Relaxed structures from a DFT study of interstitial H near the interface of SiO2 on GaN(1-100)

They can include metastable forms and reference structures, such as a clean host or a free molecule. Learned potentials proposed many of the starting structures, and made any amorphous part.

A periodic cell (Ga160H9N160O140Si70, charge -1), relaxed in HSE06:
539
Lattice="12.7344 10.3688 0 -12.7344 10.3688 0 -0.7418 0.9081 25.2844" pbc="T T T"
N -1.841 4.705 0.418
N -1.84 15.073 0.422
Ga -1.828 2.731 0.601
N 4.577 4.84 0.631
Ga 1.393 8.045 0.611
N -11.271 10.037 0.607
N 1.463 10.037 0.606
Ga -1.83 13.098 0.601
N 4.575 15.207 0.635
Ga 1.394 18.416 0.611
Ga 1.405 2.797 0.696
N -5.018 4.612 0.702
N 1.397 4.749 0.673
Ga -1.802 7.936 0.659
Ga -4.999 8.019 0.698
Ga 7.74 8.019 0.7
N -1.884 9.892 0.65
N 10.852 9.891 0.65
Ga 1.405 13.163 0.693
N -5.022 14.983 0.704
N 1.397 15.116 0.675
Ga -1.801 18.305 0.658
Ga -8.184 8.058 0.81
Ga 4.551 8.057 0.81
N -8.113 10.013 0.832
N 4.623 10.014 0.832
Ga 4.595 13.249 0.81
Ga -8.142 13.251 0.81
N -5.04 9.989 0.908
N 7.7 9.989 0.908
Ga -5.005 13.069 0.947
Ga 7.735 13.068 0.948
Ga -0.215 0.24 1.505
Ga -0.252 5.426 1.477
Ga -0.215 10.607 1.504
Ga -0.251 15.793 1.476
N -0.224 2.189 1.576
Ga -3.393 5.364 1.554
Ga 2.97 5.482 1.599
N -3.396 7.314 1.623
N -0.185 7.38 1.589
N -0.223 12.558 1.576
Ga -3.397 15.734 1.551
Ga 2.969 15.849 1.6
N -3.39 17.683 1.629
N -0.184 17.746 1.589
Ga -6.561 5.427 1.657
Ga 6.167 5.427 1.663
N -6.576 7.371 1.688
N 2.92 7.425 1.674
N 6.163 7.371 1.684
Ga -3.39 10.584 1.725
Ga 9.349 10.584 1.728
Ga -9.747 10.653 1.699
Ga 2.987 10.65 1.698
N -3.332 12.528 1.727
N 9.406 12.528 1.729
N -9.751 12.602 1.687
N 2.983 12.602 1.686
N 2.92 17.79 1.674
Ga -6.589 10.64 1.842
Ga 6.149 10.638 1.84
N -6.622 12.579 1.838
N 6.115 12.577 1.835
N -0.235 4.786 3.341
Ga -0.222 2.824 3.421
N -3.381 4.778 3.423
N 2.977 4.81 3.426
Ga -0.202 8.005 3.432
N -0.208 9.974 3.376
Ga -0.224 13.192 3.418
N -3.389 15.145 3.419
N -0.23 15.155 3.35
N 2.973 15.179 3.436
Ga -0.203 18.373 3.427
N -0.209 20.336 3.376
Ga -3.357 2.826 3.528
Ga 2.966 2.856 3.509
Ga -9.792 8.022 3.505
Ga -6.578 8 3.527
Ga -3.387 7.972 3.463
Ga 2.941 8.022 3.51
Ga 6.162 8 3.523
Ga 9.353 7.972 3.469
N -3.387 9.932 3.523
N 9.355 9.93 3.526
N -9.765 9.977 3.5
N 2.967 9.984 3.501
Ga -3.367 13.193 3.524
Ga 2.968 13.223 3.507
N -6.586 15.174 3.501
N 6.157 15.172 3.495
N -6.589 9.95 3.611
N 6.153 9.951 3.608
Ga -6.59 13.225 3.615
Ga 6.154 13.223 3.611
Ga 1.353 5.418 4.336
Ga -1.791 15.785 4.348
Ga 1.352 15.794 4.342
N -1.77 2.183 4.416
N 1.357 2.187 4.368
Ga -4.96 5.423 4.395
Ga -1.778 5.421 4.369
Ga 4.536 5.444 4.424
N -8.195 7.384 4.424
N -4.974 7.368 4.419
N -1.787 7.374 4.376
N 1.356 7.377 4.415
N 4.548 7.392 4.414
N 7.767 7.368 4.419
Ga -11.381 10.61 4.371
Ga -1.775 10.597 4.378
Ga 1.353 10.616 4.375
Ga 10.965 10.595 4.386
N -4.962 12.558 4.448
N -1.775 12.555 4.407
N 1.357 12.575 4.377
N 7.778 12.557 4.447
Ga -4.97 15.792 4.396
Ga 4.55 15.808 4.403
N -1.776 17.734 4.387
N 1.356 17.744 4.411
Ga -8.196 10.62 4.464
Ga -4.967 10.598 4.456
Ga 4.544 10.621 4.456
Ga 7.773 10.598 4.456
N -8.199 12.574 4.464
N 4.54 12.576 4.455
N 1.364 4.745 6.137
Ga 1.363 2.819 6.213
Ga -1.777 2.85 6.246
N -4.966 4.786 6.232
N -1.769 4.801 6.216
Ga -1.804 8.026 6.218
N -11.366 9.959 6.21
N -1.798 9.984 6.215
N 1.368 9.98 6.211
N 10.952 9.952 6.221
Ga -1.796 13.193 6.238
Ga 1.363 13.197 6.219
N -4.978 15.155 6.233
N -1.799 15.151 6.198
N 1.364 15.155 6.191
N 4.561 15.161 6.238
Ga -1.777 18.37 6.234
N 4.532 4.811 6.257
Ga -8.19 8.011 6.268
Ga -4.982 8.008 6.26
Ga 1.369 8.014 6.264
Ga 4.568 8.033 6.255
Ga 7.765 8.008 6.26
N -8.189 9.958 6.273
N -4.981 9.962 6.275
N 4.559 9.987 6.268
N 7.766 9.962 6.275
Ga -8.197 13.231 6.283
Ga -4.975 13.202 6.274
Ga 4.555 13.206 6.275
Ga 7.776 13.203 6.273
Ga 1.371 18.377 6.25
N -9.785 12.541 7.143
N 2.952 12.562 7.144
Ga -0.217 15.787 7.146
Ga 2.952 15.793 7.137
Ga 6.17 15.79 7.15
N -0.214 2.167 7.152
Ga -3.356 5.419 7.153
Ga -0.13 5.46 7.214
Ga 2.867 5.463 7.205
N -6.591 7.371 7.165
N -3.383 7.375 7.152
N -0.252 7.436 7.17
N 3 7.437 7.174
N 6.162 7.379 7.163
Ga -9.787 10.598 7.161
Ga -6.59 10.608 7.161
Ga -3.378 10.608 7.157
Ga -0.21 10.595 7.156
Ga 2.951 10.601 7.161
Ga 6.158 10.61 7.161
Ga 9.37 10.605 7.156
N -6.579 12.564 7.162
N -3.383 12.565 7.182
N -0.216 12.558 7.153
N 6.168 12.568 7.163
N 9.364 12.561 7.179
Ga -6.588 15.794 7.152
Ga -3.382 15.783 7.153
N -3.364 17.735 7.154
N -0.198 17.738 7.201
N 2.952 17.744 7.2
Ga -0.206 20.962 7.155
H 1.361 6.148 8.133
Ga -0.241 2.8 8.984
N -0.304 4.711 9.027
N 3.039 4.714 9.006
N -3.405 4.777 8.995
Ga -6.589 8.008 9.003
Ga -3.357 8.008 8.983
Ga -0.165 8.006 9.048
Ga 6.14 8.008 9.002
N -9.776 9.956 8.99
N -6.585 9.955 8.979
N -3.38 9.968 8.987
N -0.204 9.967 8.991
N 2.957 9.973 8.992
N 6.146 9.962 8.981
N 9.351 9.96 8.984
Ga -9.757 13.17 8.972
Ga -6.567 13.203 8.993
Ga -3.39 13.199 9.021
Ga -0.223 13.196 8.979
Ga 2.959 13.197 8.967
Ga 6.166 13.206 8.991
Ga 9.343 13.197 9.02
N -3.373 15.149 8.996
N -6.539 15.154 8.991
N -0.218 15.155 8.989
N 2.953 15.157 8.969
N 6.163 15.159 8.99
Ga -3.365 18.376 8.984
N -0.207 20.318 8.989
Ga 2.946 8.016 9.052
Ga -0.18 18.375 9.054
Ga 2.956 18.384 9.056
Ga 1.37 5.481 9.775
N -1.82 2.166 9.947
N 1.369 2.151 9.852
Ga -4.973 5.402 9.932
Ga 4.582 5.419 9.881
N -4.969 7.355 9.859
N -1.779 7.356 9.945
N 7.767 7.354 9.859
Ga -11.356 10.569 9.932
Ga -8.178 10.576 9.908
Ga -4.995 10.617 9.87
Ga -1.786 10.602 9.905
Ga 1.379 10.572 9.94
Ga 4.55 10.587 9.903
Ga 7.738 10.617 9.869
Ga 10.941 10.59 9.908
N -8.148 12.522 9.874
N 1.369 12.544 9.861
N -1.799 12.565 9.939
N 4.566 12.551 9.864
N 7.737 12.573 9.949
Ga -4.957 15.77 9.934
Ga -1.801 15.775 9.948
Ga 1.371 15.815 9.906
Ga 4.555 15.803 9.872
N -1.781 17.729 9.95
Ga -1.826 5.391 9.956
N -8.184 7.384 9.979
N 4.553 7.379 9.975
N -4.989 12.573 9.952
N 1.407 7.444 10.133
N 1.401 17.759 10.078
Ga 1.375 2.894 11.606
Ga -4.96 8.029 11.641
Ga 7.773 8.029 11.641
Ga 1.376 13.232 11.636
N 4.579 4.796 11.69
N 1.359 4.851 11.656
N -8.203 9.949 11.729
N -1.786 9.95 11.721
N 10.95 9.942 11.725
N -5.015 9.974 11.67
N 4.534 9.954 11.724
N 7.723 9.974 11.669
Ga -8.178 13.21 11.66
Ga 4.555 13.211 11.661
N 1.362 15.197 11.717
N 4.56 15.168 11.676
Ga -1.797 2.843 11.771
N -4.951 4.772 11.796
N -1.844 4.789 11.813
Ga -8.159 8.018 11.843
Ga -1.772 7.998 11.764
Ga 4.573 8.016 11.836
N -11.348 9.922 11.757
N 1.385 9.954 11.776
Ga -5.021 13.197 11.812
Ga -1.794 13.213 11.773
Ga 7.715 13.198 11.808
N -4.941 15.14 11.799
N -1.825 15.162 11.802
Ga -1.776 18.367 11.77
Ga 1.411 8.027 12.019
Ga 1.411 18.376 12.011
N -9.791 12.599 12.502
N 2.953 12.598 12.518
N -0.161 2.147 12.598
Ga 2.969 5.412 12.61
N -6.484 7.328 12.607
N 6.253 7.329 12.607
N -3.414 7.419 12.645
Ga -3.409 10.575 12.584
Ga 9.326 10.577 12.585
N -3.395 12.509 12.636
N -0.167 12.519 12.614
N 9.335 12.508 12.638
Ga 6.147 15.74 12.646
N -3.412 17.786 12.646
Ga -0.2 5.37 12.707
Ga -6.601 10.541 12.661
Ga -0.207 10.546 12.695
Ga 6.134 10.538 12.659
Ga -9.777 10.62 12.707
Ga 2.965 10.616 12.718
N -6.64 12.502 12.728
N 6.092 12.504 12.721
Ga -6.583 15.74 12.659
Ga -0.212 15.733 12.747
Ga 2.985 15.772 12.652
Ga -0.199 20.916 12.683
Ga -3.394 5.437 12.813
Ga -3.39 15.806 12.808
N -0.246 7.326 12.907
N -0.241 17.687 12.905
N 3.107 7.368 13.103
N 3.103 17.73 13.104
H -3.365 12.778 13.619
H 9.362 12.78 13.62
O 2.874 4.458 14.122
Si -9.848 13.244 14.137
Si 0.041 2.773 14.222
O -0.182 4.35 14.221
Si -6.359 7.962 14.248
Si 6.376 7.962 14.248
Si -3.517 8.178 14.247
O -6.638 9.531 14.183
O 6.101 9.532 14.183
O -3.573 9.77 14.182
O 9.161 9.77 14.183
H -9.848 10.291 14.191
H 2.911 10.291 14.204
Si 0.041 13.133 14.24
Si 2.897 13.227 14.158
O -6.721 14.767 14.189
O 2.885 14.812 14.155
O 5.983 14.773 14.176
Si -3.516 18.547 14.248
O -0.243 9.613 14.269
Si -6.982 13.203 14.328
Si 5.756 13.203 14.322
O -0.178 14.712 14.252
O -0.227 19.982 14.259
Si -0.592 8.072 14.506
Si -0.585 18.446 14.505
O -3.309 5.043 14.598
O -3.255 15.415 14.591
O 1.506 2.312 14.769
O -8.474 12.737 14.804
O 1.509 12.667 14.777
O 4.274 12.72 14.818
O -7.521 7.076 14.942
O 5.218 7.073 14.942
Si 3.64 7.471 14.872
O -4.905 7.602 14.885
O 7.832 7.599 14.885
O -2.135 7.75 14.938
Si 3.638 17.845 14.878
O -2.128 18.127 14.933
O -1.079 1.949 15.045
O -1.082 12.309 15.057
O 6.674 12.533 15.435
O -6.1 12.512 15.459
O -9.046 8.909 15.679
O 3.693 8.903 15.678
O 2.857 6.443 15.838
O 0.157 7.393 15.757
O 2.855 16.815 15.84
O 0.161 17.758 15.753
Si -3.392 4.725 16.166
Si -3.374 15.09 16.157
O -4.845 4.15 16.543
O -4.832 14.502 16.485
Si -1.37 2.317 16.584
O -2.361 3.556 16.59
Si -1.364 12.681 16.597
O -2.343 13.931 16.609
Si -5.47 13.081 16.823
Si 7.253 13.084 16.831
O -4.487 11.865 17.145
O 8.225 11.864 17.169
O 0.022 2.739 17.269
O -3.129 5.885 17.258
Si -8.839 9.16 17.282
Si 3.9 9.156 17.28
O 0.037 13.096 17.268
O -3.148 16.249 17.26
Si 0.096 7.592 17.373
O -1.958 11.42 17.408
O 10.766 11.422 17.386
Si 0.095 17.952 17.37
Si 2.786 6.416 17.465
Si 2.786 16.784 17.468
O 0.399 9.166 17.587
O -9.944 10.288 17.644
O 2.798 10.287 17.643
O 0.395 19.525 17.588
O 1.246 6.592 17.924
O 1.245 16.954 17.924
O -9.106 7.707 17.961
O 3.631 7.705 17.961
O -7.455 9.63 18.004
O 5.283 9.626 18.005
O 6.261 13.331 18.064
O -6.415 13.357 18.087
O 3.415 5.099 18.152
O -1.25 7.291 18.191
Si -3.371 11.464 18.195
Si 9.366 11.466 18.193
O 3.416 15.468 18.155
O -1.253 17.645 18.181
Si -11.295 9.985 18.48
Si 1.446 9.989 18.481
Si -2.617 6.553 18.628
Si -2.623 16.916 18.626
Si 0.436 2.508 18.809
O -3.702 10.042 18.801
O 9.051 10.042 18.804
Si 0.437 12.877 18.813
O 1.659 3.453 19.118
O -3.789 7.533 19.142
O -11.925 11.335 19.052
O 0.829 11.341 19.062
O 1.642 13.844 19.127
O -3.788 17.903 19.142
Si 3.108 4.036 19.341
O -3.316 12.616 19.33
O 9.434 12.621 19.325
O -8.568 13.201 19.39
O 4.144 13.2 19.417
Si 3.097 14.413 19.35
Si -6.986 12.947 19.529
Si 5.728 12.943 19.526
Si -7.105 9.864 19.596
Si 5.629 9.859 19.598
O 1.848 9.012 19.677
O 1.846 19.383 19.68
O -0.767 2.943 19.773
Si -4.178 8.922 19.84
Si 8.563 8.924 19.84
O -6.687 11.402 19.829
O 6.03 11.401 19.838
O -0.779 13.306 19.762
O -2.302 5.621 19.94
O -2.307 15.986 19.939
O -5.793 9.001 20.042
O 6.949 9.008 20.04
Si -2.127 2.406 20.431
Si -2.135 12.771 20.428
O -8.42 9.59 20.522
O 4.318 9.569 20.525
O 6.397 13.796 20.736
O 3.122 4.695 20.806
Si -9.811 8.799 20.842
Si 2.921 8.786 20.84
O -6.339 13.791 20.756
O 3.109 15.084 20.808
O 3.322 7.247 20.924
O 3.337 17.632 20.931
O -1.84 11.29 20.963
O 10.898 11.294 20.967
O -4.568 5.334 21.16
O 5.479 5.821 21.228
O -3.312 9.118 21.211
O 9.427 9.117 21.213
O -4.569 15.702 21.165
O 5.478 16.189 21.228
Si -2.967 5.092 21.328
Si -2.969 15.459 21.329
O -2.636 3.512 21.482
Si 3.882 5.895 21.533
O -2.636 13.878 21.482
Si 6.694 15.161 21.546
Si 3.883 16.273 21.536
Si -6.042 15.162 21.553
O -0.677 9 21.782
Si -2.021 9.923 21.798
O -0.674 19.37 21.782
Si -2.019 20.293 21.799
O -10.672 9.174 22.144
O 2.061 9.165 22.142
O -2.388 5.771 22.714
O -2.388 16.137 22.715
Si 0.584 9.301 22.794
Si 0.585 19.673 22.795
O 3.488 5.798 23.11
O -12.419 10.887 23.125
O 0.317 10.885 23.121
O 3.485 16.17 23.112
O -6.031 15.054 23.174
O 6.707 15.05 23.168
O -2.211 10.433 23.311
O 10.524 10.43 23.314
O -4.525 11.047 23.835
O 8.211 11.048 23.833
O -4.463 6.606 23.95
O -7.308 11.078 23.895
O 5.429 11.078 23.897
O -10.106 11.268 23.856
O 2.63 11.266 23.855
O -4.462 16.974 23.954
Si -2.859 6.467 24.111
O -7.102 6.814 24.134
O 5.633 6.822 24.132
Si -2.857 16.834 24.112
O 0.555 8.442 24.154
O 0.557 18.811 24.155
Si -5.831 5.853 24.258
Si -2.992 11.406 24.296
Si 9.743 11.406 24.296
Si -11.638 11.665 24.273
Si 1.098 11.662 24.271
Si -5.834 16.227 24.261
O -2.648 2.599 24.373
O 0.788 2.856 24.376
Si 4.043 6.624 24.374
O -2.298 7.925 24.377
O -2.648 12.968 24.373
O 0.79 13.223 24.374
Si 4.043 16.991 24.376
O -2.294 18.291 24.379
O -9.25 8.101 24.527
O 3.483 8.101 24.525
H -5.707 8.737 24.467
H 7.047 8.735 24.469
Si -8.704 11.675 24.512
Si 4.031 11.673 24.511
Si -5.876 11.541 24.553
Si 6.861 11.542 24.553
O -8.657 13.267 24.554
O 4.076 13.266 24.552
O -5.785 13.112 24.668
O 6.951 13.113 24.669
H 0.686 5.99 24.992
H 0.686 16.36 24.995
